Relaxed point defects in Sb8Te9 (R-3m)

Each is one defect in a periodic cell, named by the atoms that it adds and removes. Nearby atoms may have rearranged, and its site needn't be the most stable one. Unless it was free, the lattice is the bulk crystal's, which may come from another functional.

One Sb vacancy (Sb63Te72), relaxed in r2SCAN+D4:
135
Lattice="-2.1475 -11.1585 0 -10.7373 3.7195 0 4.2949 2.4797 -34.8903" pbc="T T T"
Te -8.584 -4.956 -34.867
Te -4.291 -4.957 -34.868
Te 0.003 -4.955 -34.863
Te -6.439 -1.238 -34.868
Te -2.145 -1.238 -34.862
Te 2.152 -1.237 -34.863
Te -4.29 2.48 -34.863
Te 0.004 2.482 -34.863
Sb -2.14 -6.196 -32.867
Sb 2.157 -6.201 -32.86
Sb -4.292 -2.478 -32.863
Sb 0.01 -2.476 -32.862
Sb -6.436 1.244 -32.867
Sb -2.139 1.247 -32.862
Sb 2.149 1.241 -32.868
Sb -4.292 4.969 -32.86
Te 0.005 -7.435 -31.176
Te -6.44 -3.718 -31.165
Te -2.145 -3.715 -31.174
Te 2.156 -3.717 -31.17
Te -4.29 -0.001 -31.174
Te 0.013 0.007 -31.171
Te -6.436 3.721 -31.176
Te -2.141 3.725 -31.17
Te -8.582 -4.955 -28.176
Te -2.148 -1.24 -28.168
Te -4.3 -4.963 -28.14
Te -0.002 -4.953 -28.147
Te -6.448 -1.242 -28.14
Te 2.17 -1.215 -28.141
Te -4.291 2.475 -28.147
Te 0.033 2.487 -28.141
Sb -6.373 -6.178 -26.493
Sb -0.055 -2.477 -26.478
Sb -8.536 -2.43 -26.493
Sb -2.172 1.191 -26.478
Sb 2.189 1.264 -26.499
Sb -4.401 -2.541 -26.384
Sb -2.031 -6.267 -26.35
Sb -6.442 1.374 -26.35
Te -4.29 -7.438 -24.49
Te 0.034 -7.446 -24.483
Te -6.464 -3.732 -24.5
Te -2.132 -3.71 -24.5
Te -8.587 0.004 -24.49
Te -4.278 0.009 -24.5
Te 0.004 0.002 -24.475
Te -6.432 3.752 -24.483
Sb -2.149 -1.241 -22.571
Sb -4.36 -5.011 -22.501
Sb 0.076 -4.977 -22.499
Sb -6.52 -1.27 -22.501
Sb 2.193 -1.121 -22.495
Sb 0.126 2.46 -22.495
Sb -4.272 2.554 -22.499
Te -6.473 -6.163 -20.893
Te -8.574 -2.524 -20.893
Te 2.251 1.3 -20.884
Te -2.104 -6.204 -20.819
Te -4.316 -2.492 -20.834
Te 0.008 -2.463 -20.841
Te -2.129 1.239 -20.841
Te -6.425 1.28 -20.819
Sb -4.341 -7.425 -18.386
Sb -8.601 -0.046 -18.386
Sb -0.007 -0.004 -18.368
Sb -0.018 -7.454 -18.313
Sb -6.459 -3.729 -18.302
Sb -2.163 -3.722 -18.304
Sb -4.305 -0.012 -18.304
Sb -6.464 3.711 -18.313
Sb -2.184 -8.683 -16.841
Sb -8.604 -4.967 -16.783
Sb -4.307 -4.979 -16.794
Sb 0.005 -4.963 -16.809
Sb -6.465 -1.241 -16.794
Sb -2.139 -1.235 -16.791
Sb -8.611 2.45 -16.841
Sb -4.295 2.485 -16.809
Te -10.756 -6.21 -14.093
Te -6.453 -6.205 -14.08
Te -2.156 -6.214 -14.082
Te -8.6 -2.486 -14.08
Te -4.308 -2.487 -14.087
Te -0.012 -2.486 -14.077
Te -6.459 1.24 -14.082
Te -2.159 1.232 -14.077
Sb -8.6 -7.442 -12.384
Sb -4.299 -7.447 -12.373
Sb -10.746 -3.727 -12.384
Sb -6.452 -3.725 -12.381
Sb -2.158 -3.725 -12.378
Sb -8.599 0 -12.373
Sb -4.305 -0.006 -12.378
Sb -0.007 -0.004 -12.381
Te -2.158 -8.686 -10.399
Te -8.6 -4.965 -10.395
Te -4.307 -4.966 -10.394
Te -0.012 -4.967 -10.401
Te -6.454 -1.247 -10.394
Te -2.162 -1.248 -10.4
Te -8.601 2.474 -10.399
Te -4.308 2.473 -10.401
Sb -10.747 -6.205 -8.405
Sb -6.456 -6.204 -8.409
Sb -2.161 -6.205 -8.409
Sb -8.6 -2.489 -8.409
Sb -4.307 -2.487 -8.412
Sb -0.01 -2.488 -8.407
Sb -6.454 1.231 -8.409
Sb -2.16 1.235 -8.407
Te -8.602 -7.447 -6.715
Te -4.307 -7.446 -6.715
Te -10.75 -3.726 -6.715
Te -6.457 -3.728 -6.715
Te -2.159 -3.727 -6.717
Te -8.602 -0.008 -6.715
Te -4.307 -0.006 -6.717
Te -0.013 -0.008 -6.715
Te -6.44 -8.678 -3.645
Te -2.145 -8.676 -3.645
Te -8.587 -4.957 -3.643
Te -4.293 -4.957 -3.645
Te -10.735 -1.238 -3.645
Te -6.44 -1.239 -3.645
Te -2.145 -1.238 -3.643
Te -8.587 2.48 -3.645
Sb -4.29 -9.915 -1.945
Sb -10.731 -6.196 -1.941
Sb -6.439 -6.197 -1.941
Sb -2.143 -6.198 -1.946
Sb -8.586 -2.478 -1.941
Sb -4.292 -2.478 -1.946
Sb -10.731 1.242 -1.945
Sb -6.439 1.243 -1.946

One Sb vacancy (Sb63Te72), relaxed in r2SCAN+rVV10:
135
Lattice="-2.1467 -11.1547 0 -10.7336 3.7182 0 4.2934 2.4788 -34.6468" pbc="T T T"
Te -8.582 -4.955 -34.625
Te -4.291 -4.957 -34.627
Te 0.002 -4.954 -34.622
Te -6.438 -1.238 -34.627
Te -2.145 -1.239 -34.621
Te 2.15 -1.238 -34.622
Te -4.289 2.479 -34.622
Te 0.003 2.481 -34.622
Sb -2.141 -6.194 -32.626
Sb 2.156 -6.2 -32.618
Sb -4.291 -2.477 -32.622
Sb 0.009 -2.475 -32.621
Sb -6.435 1.243 -32.626
Sb -2.139 1.246 -32.621
Sb 2.147 1.239 -32.628
Sb -4.291 4.967 -32.618
Te 0.003 -7.433 -30.932
Te -6.438 -3.717 -30.92
Te -2.146 -3.714 -30.931
Te 2.154 -3.716 -30.926
Te -4.289 -0.001 -30.931
Te 0.011 0.006 -30.927
Te -6.435 3.719 -30.932
Te -2.141 3.724 -30.926
Te -8.579 -4.953 -28.013
Te -4.295 -4.962 -27.977
Te -0.002 -4.953 -27.986
Te -6.444 -1.239 -27.977
Te -2.153 -1.243 -28.002
Te 2.166 -1.217 -27.979
Te -4.291 2.475 -27.986
Te 0.029 2.484 -27.979
Sb -6.373 -6.176 -26.327
Sb -0.054 -2.477 -26.311
Sb -8.535 -2.431 -26.327
Sb -2.172 1.192 -26.311
Sb 2.187 1.263 -26.329
Sb -2.032 -6.263 -26.187
Sb -4.399 -2.54 -26.216
Sb -6.44 1.372 -26.187
Te -4.287 -7.437 -24.329
Te 0.038 -7.445 -24.32
Te -6.468 -3.734 -24.334
Te -2.132 -3.712 -24.336
Te -8.584 0.005 -24.329
Te -4.281 0.009 -24.336
Te 0.003 0.002 -24.317
Te -6.429 3.755 -24.32
Sb -2.147 -1.239 -22.409
Sb -4.36 -5.007 -22.342
Sb 0.078 -4.978 -22.338
Sb -6.516 -1.272 -22.342
Sb 2.194 -1.121 -22.335
Sb 0.126 2.461 -22.335
Sb -4.272 2.557 -22.338
Te -6.479 -6.157 -20.732
Te -2.106 -6.203 -20.657
Te -8.572 -2.533 -20.732
Te -4.314 -2.491 -20.672
Te 0.009 -2.463 -20.68
Te -2.129 1.24 -20.68
Te -6.425 1.278 -20.657
Te 2.259 1.304 -20.727
Sb -4.336 -7.421 -18.25
Sb -0.014 -7.449 -18.179
Sb -6.454 -3.726 -18.171
Sb -2.159 -3.72 -18.17
Sb -8.595 -0.045 -18.25
Sb -4.301 -0.01 -18.17
Sb -0.001 -0.001 -18.235
Sb -6.459 3.712 -18.179
Sb -2.18 -8.678 -16.702
Sb -4.304 -4.974 -16.655
Sb 0.007 -4.96 -16.669
Sb -6.46 -1.24 -16.655
Sb -2.134 -1.232 -16.654
Sb -8.606 2.451 -16.702
Sb -4.292 2.486 -16.669
Sb -8.597 -4.963 -16.646
Te -10.752 -6.208 -14.019
Te -6.45 -6.202 -14.005
Te -2.155 -6.211 -14.008
Te -8.596 -2.485 -14.005
Te -4.305 -2.485 -14.014
Te -0.013 -2.485 -14.003
Te -6.457 1.24 -14.008
Te -2.158 1.232 -14.003
Sb -8.598 -7.44 -12.307
Sb -4.299 -7.445 -12.295
Sb -10.742 -3.726 -12.307
Sb -6.45 -3.724 -12.303
Sb -2.158 -3.724 -12.301
Sb -8.597 0 -12.295
Sb -4.304 -0.007 -12.301
Sb -0.008 -0.004 -12.302
Te -2.155 -8.683 -10.322
Te -8.595 -4.963 -10.319
Te -4.305 -4.964 -10.317
Te -0.011 -4.965 -10.324
Te -6.451 -1.246 -10.317
Te -2.161 -1.248 -10.323
Te -8.597 2.475 -10.322
Te -4.305 2.473 -10.324
Sb -10.743 -6.202 -8.33
Sb -6.452 -6.201 -8.335
Sb -2.159 -6.202 -8.335
Sb -8.596 -2.487 -8.335
Sb -4.305 -2.486 -8.338
Sb -0.009 -2.486 -8.333
Sb -6.451 1.232 -8.335
Sb -2.158 1.235 -8.333
Te -8.597 -7.443 -6.637
Te -4.304 -7.442 -6.637
Te -10.744 -3.724 -6.637
Te -6.453 -3.726 -6.638
Te -2.156 -3.725 -6.639
Te -8.597 -0.007 -6.637
Te -4.304 -0.005 -6.639
Te -0.012 -0.007 -6.637
Te -6.439 -8.677 -3.648
Te -2.146 -8.675 -3.649
Te -8.585 -4.957 -3.646
Te -4.294 -4.957 -3.649
Te -10.734 -1.238 -3.648
Te -6.44 -1.24 -3.649
Te -2.146 -1.239 -3.647
Te -8.586 2.479 -3.649
Sb -4.29 -9.913 -1.944
Sb -10.73 -6.195 -1.94
Sb -6.439 -6.196 -1.941
Sb -2.144 -6.197 -1.946
Sb -8.586 -2.478 -1.941
Sb -4.293 -2.479 -1.946
Sb -10.73 1.241 -1.944
Sb -6.439 1.242 -1.946

One Te vacancy (Sb64Te71), relaxed in r2SCAN+rVV10:
135
Lattice="-2.1467 -11.1547 0 -10.7336 3.7182 0 4.2934 2.4788 -34.6468" pbc="T T T"
Te -2.141 -1.236 -34.61
Sb 2.242 1.294 -32.836
Sb -2.163 -6.185 -32.713
Sb 2.152 -6.177 -32.664
Sb -4.276 -2.469 -32.694
Sb -6.438 1.219 -32.713
Sb -4.273 4.952 -32.664
Sb -0.001 -2.416 -32.64
Sb -2.093 1.207 -32.64
Te 0.002 -7.416 -31.038
Te -6.46 -3.73 -30.989
Te -2.17 -3.725 -30.99
Te 2.157 -3.706 -30.981
Te -4.311 -0.017 -30.99
Te 0.015 0.009 -30.988
Te -6.421 3.71 -31.038
Te -2.131 3.721 -30.981
Te -8.615 -4.974 -28.033
Te -4.313 -4.967 -28.029
Te -0.019 -4.967 -28.034
Te -6.458 -1.252 -28.029
Te -2.171 -1.253 -28.034
Te 2.133 -1.246 -28.032
Te -4.311 2.467 -28.034
Te -0.013 2.47 -28.032
Sb -6.462 -6.211 -26.341
Sb -2.169 -6.211 -26.337
Sb -8.61 -2.491 -26.341
Sb -4.313 -2.49 -26.335
Sb -0.026 -2.492 -26.345
Sb -6.464 1.227 -26.337
Sb -2.171 1.224 -26.345
Sb 2.126 1.227 -26.336
Te -4.313 -7.448 -24.369
Te -0.019 -7.447 -24.363
Te -6.462 -3.731 -24.367
Te -2.164 -3.73 -24.365
Te -8.607 -0.011 -24.369
Te -4.312 -0.009 -24.365
Te -0.022 -0.012 -24.362
Te -6.459 3.707 -24.363
Sb -8.608 -4.97 -22.392
Sb -4.316 -4.971 -22.394
Sb -0.023 -4.969 -22.392
Sb -6.463 -1.253 -22.394
Sb -2.168 -1.251 -22.393
Sb 2.124 -1.25 -22.397
Sb -4.315 2.465 -22.392
Sb -0.02 2.464 -22.397
Te -6.461 -6.21 -20.69
Te -2.169 -6.209 -20.693
Te -8.609 -2.49 -20.69
Te -4.318 -2.493 -20.691
Te -0.021 -2.489 -20.691
Te -6.462 1.226 -20.693
Te -2.166 1.227 -20.691
Te 2.125 1.227 -20.692
Sb -4.301 -7.442 -18.081
Sb -0.01 -7.442 -18.083
Sb -6.45 -3.724 -18.083
Sb -2.155 -3.722 -18.083
Sb -8.596 -0.004 -18.081
Sb -4.301 -0.005 -18.083
Sb -0.01 -0.006 -18.079
Sb -6.45 3.712 -18.083
Sb -2.158 -8.682 -16.546
Sb -8.599 -4.965 -16.55
Sb -4.304 -4.963 -16.549
Sb -0.011 -4.964 -16.548
Sb -6.45 -1.246 -16.549
Sb -2.158 -1.246 -16.546
Sb -8.598 2.472 -16.546
Sb -4.305 2.473 -16.548
Te -10.73 -6.195 -13.94
Te -6.435 -6.194 -13.941
Te -2.142 -6.194 -13.94
Te -8.582 -2.476 -13.941
Te -4.29 -2.477 -13.939
Te 0.005 -2.478 -13.942
Te -6.436 1.242 -13.94
Te -2.143 1.243 -13.942
Sb -8.577 -7.436 -12.238
Sb -4.284 -7.438 -12.233
Sb -10.728 -3.71 -12.238
Sb -6.432 -3.714 -12.243
Sb -2.142 -3.718 -12.229
Sb -8.584 0.009 -12.233
Sb -4.292 0.004 -12.229
Sb 0.009 0.005 -12.246
Te -2.146 -8.677 -10.272
Te -8.582 -4.955 -10.266
Te -4.283 -4.957 -10.265
Te 0.002 -4.958 -10.275
Te -6.434 -1.23 -10.265
Te -2.156 -1.245 -10.262
Te -8.587 2.48 -10.272
Te -4.293 2.481 -10.275
Sb -10.714 -6.186 -8.289
Sb -6.438 -6.188 -8.284
Sb -2.137 -6.193 -8.289
Sb -8.578 -2.482 -8.284
Sb -4.284 -2.474 -8.287
Sb 0.009 -2.475 -8.297
Sb -6.432 1.246 -8.289
Sb -2.139 1.245 -8.297
Te -8.58 -7.407 -6.595
Te -4.282 -7.439 -6.605
Te -10.705 -3.728 -6.595
Te -6.467 -3.734 -6.593
Te -2.143 -3.722 -6.602
Te -8.583 0.011 -6.605
Te -4.295 0.005 -6.602
Te 0 0 -6.611
Te -2.047 -8.693 -3.663
Te -6.396 -8.645 -3.655
Te -4.314 -4.98 -3.659
Te -10.685 -1.217 -3.655
Te -6.47 -1.246 -3.659
Te -2.144 -1.238 -3.673
Te -8.552 2.574 -3.663
Sb -10.438 -6.027 -2.172
Sb -4.238 -9.922 -1.967
Sb -2.101 -6.194 -2.036
Sb -4.292 -2.478 -2.015
Sb -10.712 1.29 -1.967
Sb -6.415 1.277 -2.036
Sb -6.436 -6.226 -1.918
Sb -8.61 -2.46 -1.918
Te -4.331 -7.395 -0.075
Te -8.57 -0.054 -0.075
Te -12.827 -7.406 -0.019
Te -8.604 -7.444 -0.017
Te -10.748 -3.729 -0.017
Te -2.139 -3.717 -0.02
Te -4.289 0.006 -0.02
